Relaxed crystal structures

La7HoAg8O16 (P-1), relaxed in r2SCANh:
{"group": "P-1", "cell": {"a": 8.433, "b": 8.434, "c": 9.97, "alpha": 65.03, "beta": 75.31, "gamma": 72.46}, "sites": [["Ag", "2i", 0.0722, 0.4291, 0.6833], ["Ag", "2i", 0.1874, 0.3133, 0.0617], ["Ag", "2i", 0.311, 0.1899, 0.4484], ["Ag", "2i", 0.4294, 0.0706, 0.8047], ["La", "1a", 0, 0, 0], ["La", "2i", 0.1313, 0.8728, 0.3761], ["La", "2i", 0.2521, 0.7477, 0.7479], ["La", "2i", 0.3762, 0.623, 0.1297], ["Ho", "1h", 0.5, 0.5, 0.5], ["O", "2i", 0.0367, 0.1339, 0.1603], ["O", "2i", 0.0893, 0.741, 0.2181], ["O", "2i", 0.1593, 0.0104, 0.535], ["O", "2i", 0.228, 0.6045, 0.5878], ["O", "2i", 0.288, 0.8814, 0.9094], ["O", "2i", 0.3396, 0.4917, 0.9667], ["O", "2i", 0.4225, 0.7466, 0.2948], ["O", "2i", 0.4625, 0.3694, 0.3544]]}

NaLa8Ag7O16 (P-1), relaxed in r2SCANh:
{"group": "P-1", "cell": {"a": 8.5, "b": 8.505, "c": 10.061, "alpha": 75.35, "beta": 65.02, "gamma": 72.54}, "sites": [["Na", "1a", 0, 0, 0], ["Ag", "1h", 0.5, 0.5, 0.5], ["Ag", "2i", 0.1227, 0.8769, 0.6259], ["Ag", "2i", 0.2464, 0.7491, 0.2517], ["Ag", "2i", 0.3758, 0.6276, 0.8733], ["La", "2i", 0.0696, 0.4398, 0.81], ["La", "2i", 0.1861, 0.3105, 0.4373], ["La", "2i", 0.3178, 0.1931, 0.0572], ["La", "2i", 0.4425, 0.0684, 0.6854], ["O", "2i", 0.0558, 0.2726, 0.2766], ["O", "2i", 0.07, 0.5974, 0.3456], ["O", "2i", 0.1894, 0.1592, 0.8981], ["O", "2i", 0.195, 0.481, 0.973], ["O", "2i", 0.3011, 0.0264, 0.5332], ["O", "2i", 0.3225, 0.3509, 0.5911], ["O", "2i", 0.4197, 0.9035, 0.1542], ["O", "2i", 0.4481, 0.221, 0.2236]]}

La7Ag8ScO16 (P-1), relaxed in r2SCANh:
{"group": "P-1", "cell": {"a": 8.394, "b": 8.398, "c": 9.874, "alpha": 65.17, "beta": 75.36, "gamma": 72.04}, "sites": [["Ag", "2i", 0.0799, 0.4232, 0.6807], ["Ag", "2i", 0.1868, 0.3139, 0.0626], ["Ag", "2i", 0.3095, 0.1932, 0.4554], ["Ag", "2i", 0.4243, 0.0768, 0.7986], ["La", "1a", 0, 0, 0], ["La", "2i", 0.1356, 0.8701, 0.3775], ["La", "2i", 0.2542, 0.7465, 0.746], ["La", "2i", 0.3777, 0.6219, 0.1332], ["Sc", "1h", 0.5, 0.5, 0.5], ["O", "2i", 0.037, 0.1341, 0.1619], ["O", "2i", 0.0889, 0.7398, 0.2196], ["O", "2i", 0.1585, 0.0132, 0.5348], ["O", "2i", 0.2393, 0.5953, 0.5855], ["O", "2i", 0.2903, 0.8808, 0.9094], ["O", "2i", 0.3392, 0.492, 0.9679], ["O", "2i", 0.4309, 0.737, 0.3039], ["O", "2i", 0.4614, 0.3725, 0.3644]]}

La8Ag7AuO16 (P-1), relaxed in r2SCANh:
{"group": "P-1", "cell": {"a": 8.464, "b": 8.469, "c": 10.04, "alpha": 90.83, "beta": 114.46, "gamma": 106.74}, "sites": [["Ag", "1a", 0, 0, 0], ["Ag", "2i", 0.2509, 0.3742, 0.877], ["Ag", "2i", 0.2514, 0.8777, 0.3753], ["Ag", "2i", 0.4972, 0.2493, 0.2498], ["La", "2i", 0.1238, 0.44, 0.1882], ["La", "2i", 0.127, 0.9374, 0.6867], ["La", "2i", 0.3742, 0.8133, 0.0622], ["La", "2i", 0.3756, 0.3147, 0.5649], ["Au", "1g", 0, 0.5, 0.5], ["O", "2i", 0.0809, 0.3503, 0.4054], ["O", "2i", 0.0811, 0.8471, 0.9012], ["O", "2i", 0.1673, 0.0302, 0.4713], ["O", "2i", 0.168, 0.527, 0.9735], ["O", "2i", 0.3333, 0.2219, 0.7795], ["O", "2i", 0.3341, 0.7242, 0.279], ["O", "2i", 0.4136, 0.4011, 0.3468], ["O", "2i", 0.4181, 0.9017, 0.8469]]}

La7LuAg8O16 (P-1), relaxed in r2SCANh:
{"group": "P-1", "cell": {"a": 8.426, "b": 8.428, "c": 9.948, "alpha": 65.06, "beta": 75.32, "gamma": 72.34}, "sites": [["Ag", "2i", 0.0734, 0.4279, 0.6828], ["Ag", "2i", 0.1875, 0.3133, 0.0622], ["Ag", "2i", 0.3105, 0.1903, 0.4497], ["Ag", "2i", 0.4284, 0.0714, 0.8036], ["La", "1a", 0, 0, 0], ["La", "2i", 0.1323, 0.8721, 0.3764], ["La", "2i", 0.2524, 0.7472, 0.7476], ["La", "2i", 0.3766, 0.6227, 0.1305], ["Lu", "1h", 0.5, 0.5, 0.5], ["O", "2i", 0.0369, 0.134, 0.1606], ["O", "2i", 0.0894, 0.7409, 0.2184], ["O", "2i", 0.1591, 0.0108, 0.535], ["O", "2i", 0.2304, 0.6021, 0.5875], ["O", "2i", 0.2885, 0.8811, 0.9094], ["O", "2i", 0.3395, 0.4917, 0.9671], ["O", "2i", 0.4247, 0.7447, 0.2967], ["O", "2i", 0.4621, 0.3698, 0.3568]]}

La8Ag7CuO16 (P-1), relaxed in r2SCANh:
{"group": "P-1", "cell": {"a": 8.427, "b": 8.428, "c": 10.004, "alpha": 114.25, "beta": 91.18, "gamma": 106.46}, "sites": [["Ag", "1a", 0, 0, 0], ["Ag", "2i", 0.1136, 0.7419, 0.6234], ["Ag", "2i", 0.246, 0.4867, 0.2478], ["Ag", "2i", 0.3695, 0.2528, 0.8846], ["La", "2i", 0.0692, 0.872, 0.3164], ["La", "2i", 0.1857, 0.6262, 0.9368], ["La", "2i", 0.3213, 0.3703, 0.5685], ["La", "2i", 0.4466, 0.1198, 0.1939], ["Cu", "1f", 0.5, 0, 0.5], ["O", "2i", 0.0365, 0.1671, 0.4701], ["O", "2i", 0.1006, 0.5794, 0.1524], ["O", "2i", 0.1558, 0.9216, 0.1026], ["O", "2i", 0.2176, 0.3313, 0.7816], ["O", "2i", 0.2721, 0.6596, 0.717], ["O", "2i", 0.3628, 0.073, 0.4137], ["O", "2i", 0.3988, 0.405, 0.3475], ["O", "2i", 0.4737, 0.8293, 0.0208]]}

La7YAg8O16 (P-1), relaxed in r2SCANh:
{"group": "P-1", "cell": {"a": 8.436, "b": 8.439, "c": 9.98, "alpha": 75.31, "beta": 65.01, "gamma": 72.53}, "sites": [["Ag", "2i", 0.0692, 0.4308, 0.8059], ["Ag", "2i", 0.1897, 0.3111, 0.4466], ["Ag", "2i", 0.3131, 0.1876, 0.0623], ["Ag", "2i", 0.4304, 0.0706, 0.684], ["La", "1a", 0, 0, 0], ["La", "2i", 0.1272, 0.8695, 0.6239], ["La", "2i", 0.2521, 0.7481, 0.2518], ["La", "2i", 0.3767, 0.6237, 0.8708], ["Y", "1h", 0.5, 0.5, 0.5], ["O", "2i", 0.0102, 0.1595, 0.5347], ["O", "2i", 0.1183, 0.7123, 0.0906], ["O", "2i", 0.1338, 0.0366, 0.1603], ["O", "2i", 0.2521, 0.5789, 0.7063], ["O", "2i", 0.259, 0.9105, 0.7821], ["O", "2i", 0.3691, 0.4628, 0.353], ["O", "2i", 0.3943, 0.7734, 0.4117], ["O", "2i", 0.4916, 0.3396, 0.9667]]}

LiLa8Ag7O16 (P-1), relaxed in r2SCANh:
{"group": "P-1", "cell": {"a": 8.433, "b": 8.444, "c": 10.005, "alpha": 114.48, "beta": 90.87, "gamma": 106.76}, "sites": [["Li", "1a", 0, 0, 0], ["Ag", "1f", 0.5, 0, 0.5], ["Ag", "2i", 0.1309, 0.7467, 0.6148], ["Ag", "2i", 0.2551, 0.5143, 0.2539], ["Ag", "2i", 0.3864, 0.2592, 0.8758], ["La", "2i", 0.0559, 0.8793, 0.3058], ["La", "2i", 0.1807, 0.6321, 0.9345], ["La", "2i", 0.3132, 0.375, 0.5638], ["La", "2i", 0.4293, 0.1252, 0.1841], ["O", "2i", 0.0256, 0.1702, 0.4775], ["O", "2i", 0.1012, 0.5916, 0.1531], ["O", "2i", 0.1378, 0.9259, 0.0873], ["O", "2i", 0.2275, 0.34, 0.7832], ["O", "2i", 0.2813, 0.6699, 0.7193], ["O", "2i", 0.3452, 0.0801, 0.3999], ["O", "2i", 0.3991, 0.4199, 0.3472], ["O", "2i", 0.4673, 0.833, 0.03]]}
